Relaxed structures: Fm-3m Na2S(111) on Pm-3m BaSnO3(110)

5 cells of Na2S(111) on 4 of BaSnO3(110), with [1-21] along [001]; the film is strained by +4.0% and +1.9% in the plane and −1.7% along its normal. The learned potential PET-MAD placed the film on the substrate, for up to three pairs of terminations. DFT then relaxed up to 6 Å on each side of the interface, with the rest of the substrate held and the rest of the film rigid, and the same atoms of each slab alone.

The interface (28 Ba, 50 Na, 84 O, 25 S and 28 Sn atoms), relaxed in r2SCAN+rVV10:
215
Lattice="-8.2465 0 0 -4.1233 -11.6624 0 0 0 51.2" pbc="T T F"
O -10.307 -7.192 6.508
O -6.184 -7.192 6.508
O -6.184 -1.361 6.508
O -2.061 -1.361 6.508
Ba -8.245 -5.979 7.516
Ba -4.122 -5.979 7.516
Ba -8.245 -0.147 7.516
Ba -4.122 -0.147 7.516
O -8.245 -9.041 7.66
O -4.122 -9.041 7.66
O -8.245 -3.21 7.66
O -4.122 -3.21 7.66
Sn -10.307 -8.688 7.757
Sn -6.183 -8.688 7.757
Sn -6.183 -2.857 7.757
Sn -2.06 -2.857 7.757
O -10.308 -10.358 8.956
O -6.185 -10.358 8.956
O -6.185 -4.527 8.956
O -2.061 -4.527 8.956
O -10.312 -7.433 9.328
O -6.188 -7.433 9.328
O -6.188 -1.601 9.328
O -2.065 -1.601 9.328
O -8.247 -11.645 10.587
O -4.124 -11.645 10.587
Ba -8.249 -8.774 10.638
Ba -4.126 -8.774 10.638
Sn -10.309 -5.837 10.591
O -8.247 -5.814 10.587
Sn -6.185 -5.837 10.591
O -4.124 -5.814 10.587
Ba -8.249 -2.942 10.638
Ba -4.126 -2.942 10.638
Sn -6.185 -0.006 10.591
Sn -2.062 -0.006 10.591
O -10.308 -10.205 12.06
O -6.185 -10.205 12.06
O -10.308 -7.289 12.06
O -6.185 -7.289 12.06
O -6.185 -4.373 12.06
O -2.062 -4.373 12.06
O -6.185 -1.458 12.06
O -2.062 -1.458 12.06
Sn -10.308 -8.747 13.518
O -8.246 -8.747 13.518
Sn -6.185 -8.747 13.518
O -4.123 -8.747 13.518
Ba -8.247 -5.831 13.518
Ba -4.123 -5.831 13.518
O -8.247 -2.916 13.518
Sn -6.185 -2.916 13.518
O -4.123 -2.916 13.518
Sn -2.062 -2.916 13.518
Ba -4.123 0 13.518
Ba 0 0 13.518
O -10.308 -10.205 14.976
O -6.185 -10.205 14.976
O -10.308 -7.289 14.976
O -6.185 -7.289 14.976
O -6.185 -4.373 14.976
O -2.062 -4.373 14.976
O -6.185 -1.458 14.976
O -2.062 -1.458 14.976
Ba -8.246 -8.747 16.433
Ba -4.123 -8.747 16.433
O -8.247 -5.831 16.433
Sn -6.185 -5.831 16.433
O -4.123 -5.831 16.433
Sn -2.062 -5.831 16.433
Ba -8.247 -2.916 16.433
Ba -4.123 -2.916 16.433
Sn -6.185 0 16.433
O -4.123 0 16.433
Sn -2.062 0 16.433
O 0 0 16.433
O -10.308 -10.205 17.891
O -6.185 -10.205 17.891
O -10.308 -7.289 17.891
O -6.185 -7.289 17.891
O -6.185 -4.373 17.891
O -2.062 -4.373 17.891
O -6.185 -1.458 17.891
O -2.062 -1.458 17.891
Sn -10.308 -8.747 19.349
O -8.246 -8.747 19.349
Sn -6.185 -8.747 19.349
O -4.123 -8.747 19.349
Ba -8.247 -5.831 19.349
Ba -4.123 -5.831 19.349
O -8.247 -2.916 19.349
Sn -6.185 -2.916 19.349
O -4.123 -2.916 19.349
Sn -2.062 -2.916 19.349
Ba -4.123 0 19.349
Ba 0 0 19.349
O -10.308 -10.205 20.807
O -6.185 -10.205 20.807
O -10.308 -7.289 20.807
O -6.185 -7.289 20.807
O -6.185 -4.373 20.807
O -2.062 -4.373 20.807
O -6.185 -1.458 20.807
O -2.062 -1.458 20.807
O -4.121 -11.657 22.227
Ba -8.245 -8.757 22.217
Ba -4.122 -8.793 22.221
O -8.243 -5.857 22.249
Ba -8.235 -2.93 22.242
Ba -4.13 -2.926 22.204
O -8.241 -11.618 22.269
Sn -10.301 -5.84 22.28
Sn -6.187 -5.828 22.288
O -4.121 -5.761 22.274
Sn -6.187 -0.005 22.287
Sn -2.053 -0.008 22.277
O -10.409 -7.43 23.538
O -6.144 -1.609 23.519
O -2.098 -1.602 23.528
O -6.073 -7.38 23.601
O -10.319 -10.368 23.91
O -6.149 -10.358 23.899
O -1.994 -4.578 23.948
O -6.247 -4.541 23.938
O -8.235 -8.889 25.013
Sn -10.278 -8.706 25.078
Sn -6.192 -8.711 25.084
O -4.13 -3.228 25.1
Sn -2.071 -2.883 25.061
Sn -6.169 -2.836 25.098
O -8.233 -3.057 25.154
O -4.108 -9.037 25.295
Ba -4.119 -5.95 25.285
Ba -4.082 -0.076 25.353
Ba -8.214 -5.885 25.573
Ba -8.263 -0.153 25.599
O -6.112 -1.339 26.346
O -10.354 -7.257 26.378
O -2.116 -1.46 26.369
O -6.126 -7.414 26.54
Na -4.168 -8.688 27.549
Na -1.599 -2.282 28.349
Na -5.743 -0.423 28.387
Na -9.787 -7.136 28.534
S -8.33 -4.748 28.743
S -8.678 -9.658 28.789
S -4.289 -11.559 28.949
Na -6.723 -7.678 28.854
Na -5.583 -4.738 28.925
S -4.219 -2.463 29.33
S -4.093 -6.899 29.395
Na -6.997 -11.605 29.887
Na -7.067 -2.366 30.01
Na -2.73 -4.651 30.127
Na -11.174 -9.461 30.15
Na -8.348 -9.359 31.8
Na -8.266 -4.892 31.812
Na -0.166 -0.066 31.892
Na -4.302 -7.062 32.039
Na -4.227 -2.388 32.009
S -11.104 -9.437 32.839
S -7.001 -7.11 32.816
S -7.026 -2.437 32.757
S -2.859 -0.044 32.766
S -2.811 -4.74 32.851
Na -5.607 -9.416 33.711
Na -9.73 -7.083 33.711
Na -5.607 -4.751 33.711
Na -1.484 -2.419 33.711
Na -5.607 -0.086 33.711
Na -11.111 -9.417 35.594
Na -6.988 -7.085 35.594
Na -2.864 -4.752 35.594
Na -6.988 -2.42 35.594
Na -2.864 -0.087 35.594
S -5.612 -9.415 36.491
S -9.735 -7.083 36.491
S -5.612 -4.751 36.491
S -1.488 -2.418 36.491
S -5.612 -0.086 36.491
Na -8.356 -9.416 37.388
Na -4.233 -7.083 37.388
Na -8.356 -4.751 37.388
Na -4.233 -2.419 37.388
Na -0.11 -0.086 37.388
Na -5.613 -9.417 39.271
Na -9.736 -7.085 39.271
Na -5.613 -4.752 39.271
Na -1.49 -2.42 39.271
Na -5.613 -0.087 39.271
S -8.36 -9.415 40.168
S -4.237 -7.083 40.168
S -8.36 -4.751 40.168
S -4.237 -2.418 40.168
S -0.114 -0.086 40.168
Na -11.112 -9.42 41.062
Na -6.989 -7.087 41.062
Na -2.866 -4.755 41.062
Na -6.989 -2.422 41.062
Na -2.866 -0.09 41.062
Na -8.357 -9.412 42.927
Na -4.234 -7.079 42.927
Na -8.357 -4.747 42.927
Na -4.234 -2.414 42.927
Na -0.111 -0.082 42.927
S -11.112 -9.416 43.872
S -6.988 -7.084 43.872
S -2.865 -4.751 43.872
S -6.988 -2.419 43.872
S -2.865 -0.086 43.872
Na -5.614 -9.416 44.663
Na -9.737 -7.083 44.663
Na -5.614 -4.751 44.663
Na -1.491 -2.419 44.663
Na -5.614 -0.086 44.663

The strained slab of Fm-3m Na2S(111) alone (50 Na and 25 S atoms), relaxed in r2SCAN+rVV10:
75
Lattice="-8.2465 0 0 -4.1233 -11.6624 0 0 0 30.24" pbc="T T F"
Na -5.58 -9.434 6.964
Na -9.708 -7.103 6.97
Na -5.584 -4.774 6.975
Na -1.46 -2.44 6.969
Na -5.582 -0.105 6.965
S -8.329 -9.436 7.753
S -4.204 -7.104 7.753
S -8.328 -4.771 7.751
S -4.206 -2.437 7.753
S -0.083 -0.105 7.753
Na -11.085 -9.437 8.685
Na -6.961 -7.108 8.686
Na -2.834 -4.771 8.684
Na -6.957 -2.44 8.683
Na -2.835 -0.107 8.684
Na -8.34 -9.433 10.546
Na -4.218 -7.102 10.545
Na -8.344 -4.769 10.547
Na -4.222 -2.436 10.548
Na -0.098 -0.104 10.546
S -11.088 -9.433 11.446
S -6.963 -7.1 11.443
S -2.842 -4.768 11.442
S -6.968 -2.437 11.444
S -2.843 -0.102 11.446
Na -5.589 -9.433 12.324
Na -9.713 -7.101 12.324
Na -5.589 -4.768 12.324
Na -1.466 -2.436 12.324
Na -5.589 -0.103 12.324
Na -11.093 -9.434 14.207
Na -6.97 -7.102 14.207
Na -2.847 -4.769 14.207
Na -6.97 -2.437 14.207
Na -2.847 -0.104 14.207
S -5.594 -9.433 15.104
S -9.717 -7.1 15.104
S -5.594 -4.768 15.104
S -1.47 -2.435 15.104
S -5.594 -0.103 15.104
Na -8.338 -9.433 16
Na -4.215 -7.101 16
Na -8.338 -4.768 16
Na -4.215 -2.436 16
Na -0.092 -0.103 16
Na -5.596 -9.434 17.884
Na -9.719 -7.102 17.884
Na -5.596 -4.769 17.884
Na -1.472 -2.437 17.884
Na -5.596 -0.104 17.884
S -8.343 -9.433 18.781
S -4.219 -7.1 18.781
S -8.343 -4.768 18.781
S -4.219 -2.435 18.781
S -0.096 -0.103 18.781
Na -11.095 -9.437 19.674
Na -6.971 -7.104 19.674
Na -2.848 -4.772 19.674
Na -6.971 -2.439 19.674
Na -2.848 -0.107 19.674
Na -8.34 -9.429 21.539
Na -4.216 -7.096 21.539
Na -8.34 -4.764 21.539
Na -4.216 -2.431 21.539
Na -0.093 -0.099 21.539
S -11.094 -9.434 22.484
S -6.97 -7.101 22.484
S -2.847 -4.769 22.484
S -6.97 -2.436 22.484
S -2.847 -0.104 22.484
Na -5.596 -9.433 23.276
Na -9.72 -7.101 23.276
Na -5.596 -4.768 23.276
Na -1.473 -2.436 23.276
Na -5.596 -0.103 23.276
